Relaxed structures from a DFT study of one Cr atom on free-standing graphene with a divacancy whose 4 rim atoms are replaced by N and O in turn

They can include metastable forms and reference structures, such as a clean host or a free molecule. Learned potentials proposed many of the starting structures, and made any amorphous part.

A slab (C66CrN2O2, net moment 2 μB), relaxed in r2SCAN+rVV10:
71
Lattice="14.7285 0 0 -7.3642 12.7552 0 0 0 14" pbc="T T F"
C 5.499 8.113 6.946
C 7.96 8.115 6.946
C 6.725 8.806 6.935
C 4.266 10.229 6.948
C 6.677 10.185 6.931
C 5.488 10.931 6.941
O 7.91 10.892 6.93
Cr -0.001 0 7.002
C 9.219 0.345 6.997
C 11.698 0.283 6.982
C 4.279 0.374 7.033
C 6.747 0.355 7.016
N 1.873 0.452 7.047
C 11.74 1.725 7.01
C 4.307 1.797 7.04
C 6.767 1.77 7.018
C 9.239 1.757 7.004
C 5.538 2.486 7.027
C 8.002 2.47 7.009
C 10.484 2.45 7.008
C 12.915 2.51 7.035
C -1.818 3.9 7.036
C 3.084 3.93 7.041
C 5.536 3.9 7.013
C 7.995 3.883 6.999
C 10.46 3.873 7.008
C -0.598 4.641 7.045
C 1.862 4.642 7.044
C 4.313 4.615 7.017
C 6.765 4.595 6.994
C 9.223 4.589 6.995
C 11.67 4.602 7.016
C -3.069 6.025 7.007
C -0.617 6.042 7.028
C 1.839 6.047 7.022
C 4.296 6.022 6.993
C 6.753 6.004 6.971
C 9.213 6.004 6.981
C 3.066 6.734 6.997
C 5.523 6.709 6.967
C 7.979 6.714 6.962
C 10.43 6.731 6.988
C -1.851 6.752 7.014
C 0.609 6.752 7.019
C 3.048 8.14 6.974
C -4.309 8.154 6.983
C -1.861 8.166 7.005
C 0.596 8.161 7.001
C 4.277 8.825 6.951
C -3.099 8.883 6.996
C -0.634 8.872 7.002
C 1.826 8.856 6.982
C 9.179 8.856 6.962
C -5.553 10.245 6.968
C -3.122 10.306 7.003
C -0.641 10.286 7.002
C 1.824 10.27 6.978
C -4.378 11.031 7
C -1.877 10.998 7.011
C 0.595 10.985 6.995
C 3.055 10.959 6.966
N 5.488 12.303 6.958
C -1.857 12.411 7.02
C 0.614 12.4 7.002
C 3.082 12.382 6.98
C -4.337 12.473 7.028
C 1.873 1.825 7.059
O -0.549 1.864 7.07
C 3.096 2.527 7.051
C 0.685 2.571 7.065
C 0.636 3.95 7.056

A slab (C66CrN2O2, net moment 1 μB), relaxed in r2SCAN+rVV10:
71
Lattice="14.7285 0 0 -7.3642 12.7552 0 0 0 14" pbc="T T F"
O -0.048 1.956 6.029
C 0.802 2.557 6.849
N 1.863 0.453 7.32
C 1.958 1.805 7.267
C 0.65 3.92 7.298
C -0.608 4.571 7.488
Cr -0.401 0.967 7.565
C 3.116 2.521 7.604
C 3.086 3.928 7.642
C 1.849 4.626 7.554
C -0.626 5.994 7.608
C -4.377 12.479 7.577
C 4.258 0.372 7.702
C 4.306 1.789 7.74
C -1.828 3.816 7.682
C -3.077 5.996 7.737
C 1.831 6.034 7.69
C -1.859 6.717 7.693
C 0.595 6.726 7.661
C -1.873 8.144 7.725
C 0.584 8.142 7.741
C -3.111 8.871 7.742
C -0.648 8.854 7.744
C -3.146 10.299 7.729
C -4.403 11.029 7.69
C 12.892 2.404 7.844
C 5.526 2.49 7.849
C 4.299 4.625 7.792
C 11.67 4.565 7.767
C 4.288 6.037 7.831
C 3.055 6.741 7.798
C 10.421 6.72 7.79
C -4.321 8.148 7.772
C 3.045 8.154 7.841
C 1.812 8.85 7.817
C 9.17 8.86 7.805
C -5.591 10.266 7.765
C -0.661 10.274 7.787
O 7.926 10.933 7.83
C -1.898 10.989 7.759
C -1.884 12.405 7.785
C 9.181 0.344 7.947
C 6.718 0.351 7.866
C 11.656 1.745 7.945
C 6.74 1.769 7.895
C 9.191 1.759 7.948
C 7.969 2.475 7.93
C 10.423 2.455 7.931
C 5.521 3.906 7.861
C 7.974 3.893 7.921
C 10.436 3.874 7.874
C 6.746 4.61 7.904
C 9.205 4.597 7.892
C 6.737 6.024 7.895
C 9.198 6.014 7.855
C 5.511 6.738 7.881
C 7.964 6.733 7.877
C 7.951 8.14 7.858
C 5.499 8.153 7.889
C 4.278 8.862 7.886
C 6.722 8.861 7.879
C 1.81 10.265 7.87
C 4.286 10.276 7.912
C 6.724 10.263 7.877
C 0.575 10.978 7.852
C 3.042 10.965 7.921
C 5.515 11.015 7.914
C 0.583 12.393 7.896
N 5.491 12.396 7.941
C 11.646 0.304 7.971
C 3.046 12.38 7.959

A slab (C66CrN2O2, net moment 3 μB), relaxed in r2SCAN+rVV10:
71
Lattice="14.7285 0 0 -7.3642 12.7552 0 0 0 14" pbc="T T F"
O -0.405 1.042 5.866
Cr -0.406 1.034 7.422
C 12.901 2.415 7.852
C -1.816 3.838 7.903
C -0.605 4.593 7.938
C 11.665 0.316 8.021
N 1.835 0.462 8.003
C 11.671 1.75 7.97
C 0.696 2.498 7.997
C 10.439 2.465 8.026
C 0.636 3.892 8.008
C 10.445 3.885 8.006
C 9.216 4.607 8.042
C 11.678 4.579 7.962
C -3.063 6.009 7.973
C -0.617 6.011 7.975
C 9.211 6.025 8.028
C -1.849 6.734 7.97
C 0.607 6.738 8.026
C 10.434 6.731 7.995
C -4.307 8.158 7.99
C -1.86 8.16 7.988
C 0.599 8.153 8.034
C 7.965 8.15 8.029
C -3.097 8.884 7.988
C -0.635 8.867 8.014
C 6.736 8.876 8.043
C 9.184 8.865 7.998
C -5.575 10.272 7.985
C -3.132 10.31 8.001
C -0.648 10.286 8.034
C 6.744 10.277 8.017
O 7.946 10.936 7.977
C -4.391 11.035 7.992
C -1.886 10.999 8.029
C 5.541 11.042 8.029
N 5.513 12.428 8.012
C -4.387 12.488 8.02
C 4.262 0.384 8.073
C 6.73 0.362 8.086
C 9.197 0.354 8.071
C 1.915 1.821 8.067
C 4.319 1.799 8.116
C 6.756 1.781 8.107
C 9.208 1.77 8.07
C 3.124 2.529 8.122
C 5.543 2.5 8.127
C 7.986 2.486 8.093
C 3.091 3.936 8.126
C 5.536 3.918 8.133
C 7.988 3.904 8.086
C 1.854 4.627 8.081
C 4.314 4.638 8.134
C 6.761 4.622 8.109
C 1.843 6.041 8.071
C 4.303 6.049 8.116
C 6.751 6.036 8.091
C 7.978 6.744 8.051
C 3.069 6.754 8.095
C 5.527 6.752 8.099
C 3.062 8.169 8.08
C 5.515 8.167 8.076
C 1.828 8.863 8.061
C 4.297 8.881 8.076
C 1.827 10.279 8.063
C 4.308 10.297 8.06
C 0.591 10.99 8.058
C 3.06 10.981 8.065
C -1.876 12.417 8.065
C 0.598 12.405 8.075
C 3.062 12.393 8.059

A slab (C66CrN2O2, net moment 2 μB), relaxed in r2SCAN+rVV10:
71
Lattice="14.7285 0 0 -7.3642 12.7552 0 0 0 14" pbc="T T F"
Cr -0.002 0 7
C 9.219 0.345 6.99
C 11.698 0.283 6.993
C 4.279 0.374 7.003
C 6.747 0.355 6.994
N 1.874 0.453 7.005
C 11.739 1.725 6.995
C 1.874 1.825 7.01
C 4.307 1.797 7.005
C 6.767 1.77 6.996
C 9.239 1.757 6.99
O -0.549 1.865 7.005
C 3.096 2.527 7.009
C 5.538 2.486 7.002
C 8.002 2.47 6.993
C 10.484 2.45 6.992
C 12.914 2.51 7
C 0.685 2.571 7.01
C -1.818 3.9 6.999
C 3.084 3.93 7.007
C 5.536 3.9 7.002
C 7.995 3.883 6.994
C 10.46 3.873 6.993
C 0.636 3.95 7.006
C -0.599 4.641 6.999
C 1.862 4.642 7.005
C 4.313 4.615 7.004
C 6.765 4.595 6.998
C 9.223 4.589 6.993
C 11.67 4.602 6.995
C -3.068 6.025 6.993
C -0.617 6.042 6.995
C 1.838 6.047 7
C 4.295 6.022 7.001
C 6.753 6.004 6.998
C 9.213 6.004 6.993
C 3.066 6.734 6.998
C 5.523 6.709 6.999
C 7.979 6.714 6.995
C 10.43 6.731 6.992
C -1.851 6.752 6.993
C 0.609 6.752 6.995
C 3.048 8.14 6.994
C 5.499 8.113 6.997
C 7.96 8.115 6.996
C -4.309 8.154 6.993
C -1.861 8.166 6.992
C 0.596 8.161 6.992
C 4.277 8.825 6.995
C 6.725 8.806 6.997
C -3.099 8.882 6.993
C -0.634 8.872 6.991
C 1.826 8.856 6.992
C 9.179 8.855 6.995
C -5.553 10.245 6.996
C 4.266 10.229 6.994
C 6.677 10.184 6.998
C -3.122 10.305 6.994
C -0.641 10.286 6.991
C 1.824 10.27 6.99
C 5.488 10.931 6.997
O 7.91 10.891 6.992
C -4.378 11.03 6.997
C -1.878 10.999 6.993
C 0.595 10.985 6.99
C 3.055 10.958 6.991
N 5.488 12.303 6.995
C -1.857 12.411 6.997
C 0.614 12.4 6.99
C 3.082 12.382 6.991
C -4.337 12.473 7.002

A slab (C66CrN2O2, net moment 2 μB), relaxed in r2SCAN+rVV10:
71
Lattice="14.7285 0 0 -7.3642 12.7552 0 0 0 14" pbc="T T F"
O -0.539 1.849 6.947
C 1.883 1.809 6.95
C 0.694 2.555 6.943
C 0.646 3.934 6.944
C 6.757 0.34 6.985
C 9.228 0.329 7.001
C 11.707 0.267 7.015
N 1.883 0.437 6.965
C 4.289 0.358 6.972
C 9.248 1.741 6.996
C 11.749 1.709 6.993
C 4.316 1.781 6.963
C 6.776 1.755 6.983
C 10.493 2.434 6.992
C 3.105 2.511 6.952
C 5.547 2.47 6.973
C 8.012 2.454 6.99
C 12.924 2.494 6.97
C -1.808 3.884 6.963
C 3.094 3.914 6.955
C 5.545 3.884 6.978
C 8.005 3.867 6.993
C 10.47 3.857 6.987
C -0.589 4.625 6.951
C 1.871 4.627 6.951
C 4.323 4.6 6.972
C 6.775 4.579 6.993
C 9.232 4.574 6.994
C 11.68 4.586 6.977
C -3.059 6.009 6.979
C -0.608 6.026 6.96
C 1.848 6.031 6.965
C 4.305 6.006 6.988
C 6.762 5.988 7.007
C 9.222 5.988 7.002
C -1.842 6.736 6.972
C 0.618 6.736 6.967
C 3.075 6.718 6.985
C 5.532 6.693 7.009
C 7.988 6.698 7.015
C 10.439 6.715 6.995
C -4.3 8.138 7
C 0.606 8.145 6.981
C 3.057 8.124 7.003
C 5.509 8.097 7.026
C 7.969 8.099 7.03
C -1.852 8.151 6.98
C 1.835 8.84 6.998
C 4.287 8.81 7.024
C 6.735 8.79 7.039
C 9.189 8.84 7.02
C -3.09 8.867 6.99
C -0.624 8.857 6.983
C -5.544 10.229 7.021
C 4.275 10.213 7.032
C 6.686 10.169 7.048
C -3.113 10.29 6.99
C -0.631 10.27 6.988
C 1.833 10.254 7.007
C 3.064 10.943 7.02
C 5.497 10.915 7.042
C -4.369 11.015 6.997
C -1.868 10.983 6.986
C 0.604 10.969 6.997
N 5.497 12.287 7.035
C -1.848 12.395 6.981
C 0.623 12.384 6.996
C 3.092 12.366 7.015
C -4.327 12.457 6.978
Cr -7.356 12.74 7.007
O 7.92 10.875 7.057

A slab (C66N2O2), relaxed in r2SCAN+rVV10:
70
Lattice="14.7285 0 0 -7.3642 12.7552 0 0 0 14" pbc="T T F"
C 6.756 0.339 0.026
C 9.237 0.323 0.029
C 11.748 0.254 0.032
N 1.852 0.389 0.043
C 4.286 0.361 0.03
C 1.854 1.737 0.039
C 9.258 1.745 0.019
C 11.766 1.715 0.028
O -0.564 1.827 0.042
C 4.305 1.772 0.026
C 6.774 1.755 0.016
C 10.506 2.433 0.019
C 0.627 2.492 0.041
C 3.074 2.481 0.031
C 5.545 2.469 0.016
C 8.019 2.455 0.011
C 12.957 2.471 0.033
C -1.807 3.885 0.031
C 0.638 3.886 0.038
C 3.084 3.892 0.029
C 5.544 3.884 0.012
C 8.008 3.872 0.003
C 10.472 3.857 0.013
C -0.595 4.607 0.037
C 1.863 4.599 0.035
C 4.316 4.593 0.02
C 6.773 4.585 0.004
C 9.236 4.572 0.004
C 11.684 4.584 0.021
C -3.055 6.006 0.021
C -0.606 6.016 0.039
C 1.85 6.013 0.039
C 4.308 6.006 0.023
C 6.764 5.997 0.005
C 9.226 5.996 0.004
C -1.84 6.726 0.032
C 0.621 6.725 0.042
C 3.077 6.716 0.035
C 5.535 6.709 0.016
C 7.992 6.706 0.004
C 10.441 6.716 0.013
C -4.299 8.138 0.018
C -1.851 8.15 0.034
C 0.612 8.137 0.044
C 3.069 8.129 0.04
C 5.522 8.123 0.023
C 7.98 8.115 0.011
C 1.841 8.838 0.045
C 4.301 8.83 0.035
C 6.748 8.836 0.019
C 9.193 8.837 0.017
C -3.087 8.865 0.028
C -0.623 8.851 0.041
C 4.311 10.241 0.037
C 6.758 10.23 0.027
C -5.572 10.251 0.026
C -3.121 10.289 0.032
C -0.634 10.267 0.039
C 1.84 10.253 0.043
O 7.949 10.895 0.029
C -4.38 11.007 0.032
C -1.872 10.977 0.034
C 0.611 10.967 0.039
C 3.08 10.95 0.04
C 5.532 10.985 0.033
N 5.533 12.333 0.031
C -1.851 12.399 0.03
C 0.629 12.384 0.031
C 3.099 12.361 0.035
C -4.363 12.468 0.036
